Relaxed point defects in InGaAs2 (I-42d)

Each is one defect in a periodic cell, named by the atoms that it adds and removes. Nearby atoms may have rearranged, and its site needn't be the most stable one. Unless it was free, the lattice is the bulk crystal's, which may come from another functional.

One interstitial In atom (As24Ga12In13, charge +3), loosely relaxed in r2SCAN:
49
Lattice="2.949 -8.847 -5.8526 2.949 8.847 -5.8526 8.847 -2.949 5.8526" pbc="T T T"
Ga 8.84 0.002 -8.773
In 5.922 -2.915 -8.734
As 4.471 -4.545 -7.283
As 7.387 -1.296 -7.295
As 4.457 1.326 -7.335
In 2.958 -2.965 -5.854
In 8.859 -2.913 -5.868
Ga 5.912 0.015 -5.873
In 2.969 -8.81 -5.809
Ga 5.888 -5.897 -5.831
In 3.166 2.975 -5.807
As 4.603 -7.364 -4.371
As 7.241 -4.4 -4.427
As 4.577 -1.458 -4.43
As 10.518 -1.487 -4.416
As 7.192 1.522 -4.421
As 13.172 -4.374 -4.325
As 4.633 4.494 -4.317
In 8.864 0.025 -3.144
Ga 5.809 -3.015 -3.041
In 2.995 -5.895 -2.918
Ga 11.805 -2.922 -2.916
Ga 5.951 2.98 -2.911
In 8.722 -5.797 -2.818
In 3.09 -0.084 -2.811
As 7.375 -7.547 -1.453
As 10.362 -4.275 -1.462
As 7.33 -1.653 -1.471
As 4.435 1.691 -1.463
As 10.395 1.696 -1.458
As 10.322 -10.183 -1.417
As 4.444 -4.26 -1.447
As 1.467 -1.605 -1.428
As 7.384 4.31 -1.447
In 8.879 0.015 -0.111
Ga 8.867 -8.832 -0.004
In 5.916 -5.906 -0.022
Ga 8.84 -3.073 0.017
Ga 2.973 -2.936 -0.007
Ga 8.886 3.114 0.034
In 5.737 0.013 0.056
As 10.217 -7.4 1.458
As 7.492 -4.449 1.491
As 4.254 -1.508 1.527
As 7.523 1.534 1.548
As 10.206 -1.508 1.553
Ga 8.992 -5.832 2.816
In 5.925 -2.936 2.96
Ga 8.862 0.009 3.077

One interstitial In atom (As24Ga12In13, charge +1), relaxed in r2SCAN:
49
Lattice="2.949 -8.847 -5.8526 2.949 8.847 -5.8526 8.847 -2.949 5.8526" pbc="T T T"
In 6.063 -2.777 -8.521
As 4.618 1.176 -7.465
As 4.387 -4.575 -7.271
As 7.566 -1.204 -7.165
In 3.141 2.746 -6.093
Ga 5.916 -5.901 -5.866
In 8.901 -2.951 -5.754
In 2.933 -2.928 -5.822
Ga 5.956 -0.002 -5.789
Ga 11.765 0.003 -5.812
In 2.975 8.804 -5.825
As 4.61 -7.38 -4.419
As 7.202 -4.409 -4.381
As 13.133 -4.443 -4.358
As 4.574 -1.461 -4.384
As 7.225 1.514 -4.359
As 4.548 4.428 -4.406
As 10.487 -1.457 -4.311
In 3.017 -5.87 -2.997
Ga 5.85 2.954 -2.962
Ga 5.961 -8.802 -2.949
In 8.82 -5.858 -2.903
Ga 11.791 -2.983 -2.929
Ga 5.88 -2.939 -2.924
In 2.939 -0.003 -2.928
In 8.81 -0.006 -2.911
As 7.273 4.36 -1.551
As 4.419 -4.273 -1.462
As 10.323 -4.266 -1.452
As 1.461 -1.631 -1.485
As 7.352 -1.629 -1.46
As 4.41 1.639 -1.491
As 10.327 1.611 -1.498
As 10.222 -10.275 -1.363
As 7.394 -7.506 -1.446
Ga 8.719 3.06 -0.126
In 5.891 -5.898 -0.007
Ga 2.928 -2.952 -0.025
Ga 8.823 -2.962 -0.019
In 5.862 0.001 -0.045
As 4.251 -1.46 1.429
As 10.174 -1.5 1.428
As 10.168 -7.371 1.47
As 7.506 -4.422 1.452
As 7.432 1.494 1.455
In 10.381 1.454 1.456
Ga 8.835 -5.894 2.894
In 5.869 -2.935 2.859
Ga 8.682 -0.126 3.02

One interstitial In atom (As24Ga12In13, charge +2, atomic moments summing to 0.6 μB), relaxed in r2SCAN:
49
Lattice="2.949 -8.847 -5.8526 2.949 8.847 -5.8526 8.847 -2.949 5.8526" pbc="T T T"
In 6.079 -2.772 -8.528
As 4.602 1.181 -7.459
As 4.399 -4.568 -7.289
As 7.555 -1.194 -7.175
In 3.133 2.745 -6.093
Ga 5.92 -5.912 -5.87
In 8.883 -2.955 -5.751
Ga 5.947 0.003 -5.779
Ga 11.767 0.016 -5.816
In 2.993 8.804 -5.832
As 4.596 -7.371 -4.413
As 13.126 -4.458 -4.381
As 7.195 -4.419 -4.381
As 4.575 -1.469 -4.389
As 7.237 1.514 -4.362
As 4.528 4.429 -4.411
As 10.491 -1.461 -4.33
Ga 5.963 -8.79 -2.958
In 3.01 -5.86 -2.986
Ga 5.846 2.938 -2.955
In 8.825 -5.852 -2.896
Ga 11.779 -2.989 -2.93
Ga 5.872 -2.949 -2.924
In 2.962 0.003 -2.93
In 8.809 -0.021 -2.912
As 7.27 4.36 -1.553
As 7.398 -7.502 -1.45
As 4.415 -4.274 -1.452
As 1.473 -1.618 -1.493
As 7.349 -1.636 -1.467
As 4.42 1.626 -1.476
As 10.326 1.614 -1.487
As 10.224 -10.276 -1.357
As 10.32 -4.258 -1.446
Ga 8.704 3.056 -0.138
In 5.9 -5.892 -0.011
In 11.771 -5.87 0.023
Ga 8.813 -2.953 -0.022
Ga 2.927 -2.938 -0.036
In 5.868 -0.025 -0.043
As 4.248 -1.469 1.441
As 10.166 -1.481 1.445
As 10.17 -7.37 1.47
As 7.517 -4.423 1.456
As 7.452 1.48 1.46
In 10.374 1.457 1.463
Ga 8.856 -5.882 2.901
In 5.88 -2.941 2.858
Ga 8.683 -0.134 3.041

In in place of one As atom (As23Ga12In13, charge -2), loosely relaxed in r2SCAN:
48
Lattice="2.949 -8.847 -5.8526 2.949 8.847 -5.8526 8.847 -2.949 5.8526" pbc="T T T"
In 5.89 -2.879 -8.832
Ga 8.883 -0.037 -8.734
As 4.433 -4.503 -7.388
As 7.4 -1.376 -7.27
As 4.392 1.336 -7.279
Ga 5.9 -5.855 -5.933
Ga 5.901 -0.012 -5.871
In 2.955 -2.957 -5.845
In 8.882 -2.956 -5.798
In 4.637 -7.363 -4.377
As 7.246 -4.413 -4.396
As 13.059 -4.423 -4.444
As 4.573 -1.465 -4.381
As 10.514 -1.455 -4.375
As 7.264 1.475 -4.434
As 4.569 4.442 -4.405
Ga 5.93 2.941 -2.986
In 2.946 -5.888 -2.924
In 8.811 -5.922 -2.913
Ga 5.9 -2.963 -2.929
Ga 11.8 -2.96 -2.914
In 2.938 -0.001 -2.902
In 8.858 0.002 -2.935
As 10.295 -10.188 -1.497
As 10.308 -4.283 -1.46
As 1.436 -1.644 -1.488
As 7.364 -1.608 -1.465
As 10.315 1.627 -1.457
As 4.46 1.664 -1.521
As 7.367 4.275 -1.481
As 7.418 -7.574 -1.413
As 4.408 -4.242 -1.44
In 5.921 -5.895 -0.062
In 11.789 -11.781 0.002
Ga 8.918 -8.834 0.02
Ga 2.949 -2.917 -0.012
Ga 8.843 -2.941 -0.008
In 5.836 -0.01 -0.001
In 11.776 -0.007 0.028
Ga 8.796 2.923 -0.005
As 7.521 -4.431 1.437
As 10.171 -7.346 1.498
As 4.283 -1.521 1.492
As 10.144 -1.469 1.488
As 7.474 1.454 1.454
Ga 8.837 -5.898 2.896
In 5.912 -2.969 2.897
Ga 8.815 0.015 2.936

In in place of one As atom (As23Ga12In13, charge -1, atomic moments summing to 0.6 μB), loosely relaxed in r2SCAN:
48
Lattice="2.949 -8.847 -5.8526 2.949 8.847 -5.8526 8.847 -2.949 5.8526" pbc="T T T"
In 5.885 -2.894 -8.846
In 5.89 2.932 -8.675
Ga 8.871 -0.022 -8.604
As 4.441 -4.516 -7.385
As 7.369 -1.388 -7.254
As 4.379 1.302 -7.266
Ga 5.943 -5.854 -5.952
In 2.97 -2.956 -5.858
In 14.69 -2.946 -5.872
In 8.898 -2.959 -5.804
Ga 5.892 -0.017 -5.841
In 4.65 -7.39 -4.427
As 7.252 -4.408 -4.405
As 13.051 -4.432 -4.443
As 4.563 -1.471 -4.371
As 10.509 -1.458 -4.372
As 7.261 1.472 -4.429
As 4.571 4.44 -4.414
Ga 5.933 2.951 -2.996
In 8.827 -5.914 -2.936
Ga 5.907 -2.961 -2.941
Ga 11.788 -2.975 -2.919
In 2.93 0.006 -2.912
In 8.849 -0.004 -2.931
As 10.285 -10.173 -1.52
As 10.306 -4.292 -1.458
As 1.432 -1.635 -1.493
As 7.358 -1.616 -1.462
As 10.314 1.622 -1.469
As 4.47 1.661 -1.544
As 7.37 4.287 -1.499
As 7.446 -7.543 -1.391
As 4.436 -4.243 -1.43
Ga 8.927 -8.855 0.035
In 5.931 -5.892 -0.026
Ga 2.923 -2.917 -0.022
Ga 8.842 -2.944 -0.009
In 5.849 0.009 -0.018
In 11.77 0.003 0.022
Ga 8.801 2.929 -0.024
As 7.485 1.461 1.439
As 10.221 -7.378 1.494
As 7.527 -4.422 1.455
As 10.146 -1.467 1.473
As 4.218 -1.442 1.465
Ga 8.851 -5.916 2.904
In 5.88 -2.933 2.881
Ga 8.825 0.021 2.923

As in place of one Ga atom (As65Ga31In32, charge +2), relaxed in r2SCAN:
128
Lattice="11.796 0 -11.7052 0 -11.796 11.7052 0 -11.796 -11.7052" pbc="T T T"
As 10.316 -10.455 -19.038
As 10.447 -13.268 -16.075
As 7.196 -10.325 -16.101
As 10.471 -7.342 -16.098
In 8.854 -17.705 -14.618
In 2.946 -11.791 -14.625
In 8.803 -11.731 -14.586
Ga 11.734 -8.822 -14.62
As 10.324 -16.051 -13.183
As 7.36 -13.424 -13.168
As 4.43 -10.171 -13.171
As 7.363 -7.52 -13.169
As 10.337 -4.275 -13.174
As 10.328 -10.169 -13.141
In 5.9 -17.693 -11.691
Ga 8.853 -14.733 -11.712
In 5.889 -11.785 -11.686
Ga 8.833 -8.832 -11.703
In 5.9 -5.894 -11.7
In 11.789 -5.903 -11.698
As 1.629 -10.303 -10.273
As 10.174 -1.491 -10.274
As 10.169 -19.178 -10.237
As 7.529 -16.207 -10.247
As 4.254 -13.284 -10.221
As 10.169 -13.276 -10.235
As 7.524 -10.313 -10.24
As 4.276 -7.373 -10.246
As 10.175 -7.383 -10.239
As 7.524 -4.417 -10.245
Ga 8.853 -17.683 -8.787
In 5.913 -14.738 -8.767
Ga 8.852 -11.787 -8.785
Ga 2.974 -11.722 -8.808
In 5.912 -8.828 -8.786
Ga 8.835 -5.91 -8.799
In 5.889 -2.962 -8.785
In 11.736 -2.989 -8.8
Ga 8.829 -0.073 -8.809
As 7.384 -19.02 -7.328
As 4.418 -16.365 -7.328
As 10.313 -16.363 -7.316
As 1.487 -13.137 -7.334
As 7.39 -13.115 -7.318
As 4.441 -10.46 -7.313
As 10.317 -10.471 -7.314
As 1.489 -7.188 -7.314
As 7.384 -7.223 -7.311
As 4.415 -4.568 -7.313
As 10.309 -4.602 -7.312
As 7.36 -1.331 -7.312
Ga 5.901 -17.693 -5.864
As 0.004 -11.795 -5.852
Ga 5.926 -11.79 -5.862
In 2.986 -8.804 -5.898
Ga 5.9 -5.895 -5.872
In 8.815 -2.983 -5.893
In 2.949 -20.645 -5.838
In 8.819 -20.609 -5.794
In 2.984 -14.776 -5.791
In 8.851 -14.738 -5.838
In 8.854 -8.848 -5.846
As 4.575 -19.158 -4.395
As 1.33 -16.246 -4.391
As 7.226 -16.227 -4.396
As 4.604 -13.262 -4.394
As 10.476 -13.258 -4.391
As 1.354 -10.315 -4.373
As 7.231 -10.324 -4.387
As 4.578 -7.356 -4.374
As 10.473 -7.369 -4.384
As 1.327 -4.423 -4.386
As 7.222 -4.434 -4.374
As 4.569 -1.469 -4.386
Ga 5.887 -20.629 -2.928
In 2.966 -17.702 -2.906
In 8.835 -17.683 -2.907
Ga 0.068 -14.763 -2.914
Ga 5.914 -14.755 -2.929
Ga 11.794 -14.74 -2.94
In 2.996 -11.853 -2.884
In 8.855 -11.797 -2.92
Ga 5.911 -8.847 -2.937
In 2.946 -5.882 -2.914
Ga 5.888 -2.945 -2.935
As 1.464 -19.313 -1.468
As 4.436 -16.065 -1.464
As 7.371 -13.417 -1.467
As 4.44 -10.163 -1.463
As 10.334 -10.167 -1.47
As 1.477 -7.535 -1.476
As 7.368 -7.525 -1.454
As 4.433 -4.268 -1.452
As 1.468 -1.626 -1.47
As 1.472 -13.414 -1.437
Ga 2.964 -20.621 -0.027
In 0.01 -17.684 0.005
Ga 2.967 -14.752 0.001
Ga 8.837 -14.763 -0.028
In 0.001 -11.792 0.04
In 5.911 -11.803 0.018
Ga 2.947 -8.854 -0.005
Ga 8.859 -8.852 -0.014
Ga 2.942 -2.941 -0.013
As 1.625 -16.202 1.464
As 4.276 -13.272 1.465
As 1.63 -10.31 1.472
As 7.549 -10.306 1.484
As 4.273 -7.381 1.46
As 1.633 -4.411 1.47
In 0.064 -20.6 2.903
Ga 2.964 -17.676 2.904
In 0.003 -14.738 2.941
Ga 2.948 -11.799 2.921
In 5.89 -8.852 2.939
In 0 -8.847 2.943
Ga 2.948 -5.906 2.92
As 1.482 -13.115 4.391
As 4.411 -10.473 4.388
As 1.487 -7.224 4.392
Ga 0 -17.666 5.846
Ga 0.002 -11.793 5.843
Ga 5.874 -11.8 5.843
Ga 0.002 -5.92 5.847
In 2.945 -14.738 5.858
As 1.324 -10.33 7.314
Ga 0.007 -8.848 8.766
In 0.003 -11.794 11.69

As in place of one In atom (As65Ga32In31, charge +2), relaxed in r2SCAN:
128
Lattice="11.796 0 -11.7052 0 -11.796 11.7052 0 -11.796 -11.7052" pbc="T T T"
As 10.318 -10.468 -18.99
In 8.848 -14.746 -17.534
In 8.839 -8.83 -17.533
As 10.47 -13.265 -16.085
As 7.23 -10.329 -16.092
As 10.481 -7.362 -16.09
In 8.851 -17.692 -14.617
Ga 5.898 -14.737 -14.636
In 8.853 -11.791 -14.615
As 10.325 -16.061 -13.173
As 7.368 -13.42 -13.171
As 4.461 -10.168 -13.175
As 10.333 -10.168 -13.166
As 7.371 -7.523 -13.164
As 10.335 -4.297 -13.175
In 5.899 -17.691 -11.696
In 11.793 -17.669 -11.699
Ga 8.85 -14.738 -11.715
As 0.005 -11.795 -11.701
In 5.925 -11.79 -11.696
Ga 8.857 -8.845 -11.717
In 5.901 -5.898 -11.705
Ga 8.842 -20.649 -11.64
Ga 2.954 -14.736 -11.638
As 1.551 -10.362 -10.305
As 10.248 -1.428 -10.3
As 10.175 -19.151 -10.239
As 7.525 -16.207 -10.25
As 4.302 -13.267 -10.231
As 10.172 -13.277 -10.247
As 7.534 -10.305 -10.242
As 4.248 -7.411 -10.236
As 10.172 -7.381 -10.24
As 7.553 -4.384 -10.234
Ga 8.859 -23.532 -8.78
In 5.886 -20.628 -8.755
Ga 2.967 -17.704 -8.779
Ga 8.835 -17.681 -8.78
In 5.914 -14.755 -8.756
In 11.793 -14.741 -8.778
Ga 2.941 -11.853 -8.78
Ga 8.853 -11.796 -8.797
In 5.909 -8.85 -8.771
Ga 8.857 -5.898 -8.791
In 5.891 -2.946 -8.769
In 11.742 -20.628 -8.75
In 0.059 -14.757 -8.747
As 7.383 -19.015 -7.314
As 4.419 -16.368 -7.313
As 10.316 -16.364 -7.322
As 1.482 -13.12 -7.283
As 7.383 -13.11 -7.322
As 4.396 -10.46 -7.333
As 10.313 -10.469 -7.326
As 1.489 -7.226 -7.314
As 7.384 -7.215 -7.318
As 4.415 -4.582 -7.319
As 10.311 -4.568 -7.315
As 7.404 -1.334 -7.334
Ga 5.91 -23.58 -5.869
In 2.968 -20.632 -5.862
Ga 5.902 -17.692 -5.866
Ga 11.788 -17.681 -5.856
In 8.833 -14.753 -5.861
Ga 5.892 -11.805 -5.867
In 8.85 -8.851 -5.855
Ga 5.899 -5.899 -5.862
In 2.962 -14.758 -5.826
Ga 0.001 -11.794 -5.829
In 2.951 -8.844 -5.827
As 4.58 -19.156 -4.396
As 1.319 -16.226 -4.385
As 7.223 -16.228 -4.394
As 4.572 -13.26 -4.384
As 10.467 -13.258 -4.421
As 1.329 -10.325 -4.379
As 7.233 -10.326 -4.385
As 4.584 -7.359 -4.379
As 10.467 -7.391 -4.368
As 1.334 -4.402 -4.368
As 7.215 -4.436 -4.381
As 4.568 -1.468 -4.388
Ga 5.914 -20.627 -2.95
In 2.968 -23.534 -2.938
Ga 0.068 -20.652 -2.945
In 2.965 -17.68 -2.936
In 8.837 -17.704 -2.933
Ga 5.889 -14.759 -2.947
Ga 0.004 -14.741 -2.93
Ga 11.732 -14.734 -2.943
In 8.834 -11.851 -2.934
In 2.947 -11.799 -2.908
Ga 5.901 -8.854 -2.928
Ga 0 -8.848 -2.93
In 2.948 -5.898 -2.91
As 1.465 -19.292 -1.473
As 4.431 -16.069 -1.458
As 1.466 -13.422 -1.46
As 7.34 -13.422 -1.468
As 4.431 -10.17 -1.462
As 7.397 -7.552 -1.463
As 1.473 -7.528 -1.465
As 4.4 -4.239 -1.462
As 10.386 -10.248 -1.403
As 1.416 -1.546 -1.407
Ga 2.95 -20.637 -0.085
Ga 8.852 -14.747 -0.078
Ga 2.944 -14.746 -0.013
In 0.002 -11.795 0.009
In 5.874 -11.801 0.011
Ga 2.949 -8.852 -0.008
In 0.006 -5.92 0.009
As 1.628 -16.211 1.463
As 4.266 -13.287 1.465
As 1.627 -10.314 1.46
As 7.497 -10.321 1.474
As 4.275 -7.382 1.455
As 1.625 -4.438 1.47
Ga 2.942 -17.695 2.912
Ga 2.947 -11.795 2.908
In 0.008 -8.849 2.93
As 1.487 -13.123 4.379
As 4.417 -10.479 4.381
As 1.486 -7.224 4.385
In 2.95 -14.741 5.849
Ga 0.002 -11.796 5.812
Ga 0.012 -5.907 5.849
As 1.333 -10.332 7.281

Ga in place of one As atom (As63Ga33In32, charge -2), relaxed in r2SCAN:
128
Lattice="11.796 0 -11.7052 0 -11.796 11.7052 0 -11.796 -11.7052" pbc="T T T"
In 11.786 -14.703 -20.483
Ga 8.874 -11.796 -20.49
As 10.319 -10.448 -19.026
In 8.845 -14.743 -17.555
Ga 11.792 -11.798 -17.595
In 8.858 -8.86 -17.561
As 10.471 -13.258 -16.101
As 7.23 -10.329 -16.109
As 10.469 -7.359 -16.099
Ga 5.905 -8.866 -14.653
Ga 11.794 -8.85 -14.652
Ga 11.78 -20.63 -14.625
In 8.845 -17.691 -14.623
Ga 11.786 -14.746 -14.646
In 2.943 -11.799 -14.581
In 8.84 -11.8 -14.629
In 8.847 -5.901 -14.614
As 10.332 -16.07 -13.164
As 7.354 -13.414 -13.169
As 10.324 -10.171 -13.171
As 4.441 -10.14 -13.186
As 7.354 -7.522 -13.17
As 10.326 -4.265 -13.169
Ga 8.864 -20.63 -11.722
In 5.898 -17.687 -11.702
In 11.787 -17.726 -11.694
Ga 8.841 -14.743 -11.725
In 5.852 -11.797 -11.698
In 11.792 -11.798 -11.699
Ga 8.828 -8.854 -11.714
In 5.89 -5.905 -11.663
In 11.791 -5.888 -11.692
Ga 8.847 -2.945 -11.697
In 0.085 -11.707 -11.598
As 4.256 -7.383 -10.269
As 10.167 -1.468 -10.276
As 10.153 -19.173 -10.219
As 7.524 -16.205 -10.247
As 4.279 -13.308 -10.221
As 10.166 -13.279 -10.243
Ga 1.691 -10.3 -10.221
As 7.502 -10.32 -10.241
As 10.161 -7.382 -10.245
As 7.523 -4.416 -10.245
In 0.069 -8.907 -8.866
In 5.906 -20.643 -8.773
Ga 8.843 -17.688 -8.802
In 5.901 -14.751 -8.779
Ga 2.914 -11.757 -8.83
Ga 8.832 -11.797 -8.788
In 5.847 -8.857 -8.771
In 11.788 -8.844 -8.767
Ga 2.944 -5.931 -8.781
Ga 8.835 -5.898 -8.783
In 5.9 -2.957 -8.766
As 7.383 -19.012 -7.316
As 4.414 -16.368 -7.311
As 10.31 -16.374 -7.313
As 1.503 -13.128 -7.306
As 7.378 -13.126 -7.304
As 4.424 -10.515 -7.297
As 10.307 -10.474 -7.315
As 1.443 -7.221 -7.316
As 7.363 -7.234 -7.327
As 4.408 -4.578 -7.32
As 10.314 -4.566 -7.331
As 7.379 -1.321 -7.325
Ga 5.894 -17.698 -5.865
In 2.939 -8.854 -5.89
Ga 0.018 -5.894 -5.86
Ga 5.891 -5.903 -5.866
Ga 11.785 -5.889 -5.866
Ga 5.899 -0.007 -5.862
In 2.943 -20.645 -5.831
In 2.933 -14.743 -5.839
In 8.853 -14.744 -5.838
Ga 5.911 -11.778 -5.845
In 8.834 -8.843 -5.843
In 2.951 -2.954 -5.838
As 4.577 -19.159 -4.388
As 1.317 -16.225 -4.392
As 7.22 -16.229 -4.388
As 4.581 -13.266 -4.389
As 10.475 -13.264 -4.378
As 1.322 -10.332 -4.4
As 7.234 -10.331 -4.371
As 4.56 -7.378 -4.405
As 10.464 -7.361 -4.4
As 1.32 -4.431 -4.386
As 7.219 -4.432 -4.397
As 4.564 -1.46 -4.386
In 2.939 -17.687 -2.922
Ga 5.895 -14.744 -2.928
In 2.948 -11.796 -2.928
In 8.864 -11.78 -2.896
Ga 5.896 -8.84 -2.943
In 2.948 -5.903 -2.928
Ga 0.023 -2.945 -2.927
Ga 5.894 -2.949 -2.941
As 1.478 -19.302 -1.487
As 4.435 -16.075 -1.46
As 1.465 -13.424 -1.467
As 7.369 -13.422 -1.462
As 4.432 -10.172 -1.466
As 10.332 -10.177 -1.454
As 1.459 -7.522 -1.465
As 7.358 -7.52 -1.466
As 4.425 -4.278 -1.472
As 1.438 -1.625 -1.449
Ga 2.885 -20.695 0.005
Ga 2.943 -14.757 -0.007
In 5.907 -11.794 0.014
Ga 2.949 -8.844 -0.013
Ga 2.949 -2.935 -0.019
As 1.621 -16.226 1.465
As 4.272 -13.283 1.461
As 1.622 -10.312 1.464
As 7.534 -10.31 1.462
As 4.272 -7.377 1.463
As 1.621 -4.405 1.464
In 0 -14.754 2.934
Ga 2.95 -11.799 2.919
Ga 2.943 -5.889 2.917
As 1.479 -13.121 4.392
As 4.415 -10.469 4.39
As 1.48 -7.22 4.392
Ga -0.001 -11.792 5.853
As 1.319 -10.327 7.331
